Computed properties of Lu6N3S2O (C2/m)

Lu6N3S2O was built from Sc2NO (R-3m; itself a constructed crystal) by replacing 66.7% of the O by S in an ordered pattern, then replacing Sc by Lu.

The DFT code relaxed the cell in r2SCAN, with the DFT code's soft PAW datasets, plane waves to 500 eV, Gaussian smearing of 0.1 eV. A copy was also relaxed with PBEsol and the machine-learned potential SevenNet-l3i5.

Computing times, on virtual CPUs of a shared AMD EPYC server
Method | k-points | One run
r2SCAN | 7×7×6 | 3.2 min on 1 CPU
PBEsol | 7×7×6 | 1.8 min on 1 CPU
r2SCAN+rVV10 | 7×7×6 | 48 s on 2 CPUs
HSE06 | 7×7×6 | 1.9 min on 12 CPUs
HSE12s+SOC | 7×7×6 | 13 min on 16 CPUs
SevenNet-l3i5 | n/a | under 1 s on 1 CPU
One run is the wall time to compute the 12-atom cell from scratch, at fixed geometry with those k-points, plus any analysis of its bands, orbitals and charges, which differs between methods.

The formation energy's elemental references include the S8 molecule. The density of states is a broadened average over interpolated bands, and can be 20% or more from the value at the Fermi level itself.

Property | Method and value
Formation energy (eV/atom) | r2SCAN gives −2.191, PBEsol gives −2.068, SevenNet-l3i5 gives −2.031
Volume per atom (Å³) | r2SCAN gives 15.14, PBEsol gives 14.78, SevenNet-l3i5 gives 15.16
Bulk modulus (GPa) | PBEsol gives 149, SevenNet-l3i5 gives 141
Density of states within 0.4 eV of E_F (states/eV per atom) | r2SCAN gives 0.24, PBEsol gives 0.25

It has no band gap in r2SCAN, and the states at the Fermi level are mainly Lu d. It has none in HSE06 or HSE12s+SOC either.

At 0 K, r2SCAN finds no imaginary vibration at the zone centre.

The crystal is monoclinic (C2/m). Its primitive cell in extended XYZ format, in Å:
12
Lattice="-5.196 -2.9961 -0.0044 -5.1993 3.0018 -0.0088 1.726 -0.9965 -5.8245" pbc="T T T"
N -6.914 -1.961 -2.921
N -5.202 1.005 -2.921
N -3.486 -2.027 -2.917
S -5.192 -2.99 -0.004
S -6.934 -0.003 -0.009
O -3.465 0.002 -0.004
Lu -3.473 1.912 -1.667
Lu -1.836 -0.939 -1.611
Lu -5.123 -0.947 -1.667
Lu -3.368 -0.054 -4.223
Lu -6.931 0.097 -4.175
Lu -0.081 -0.046 -4.166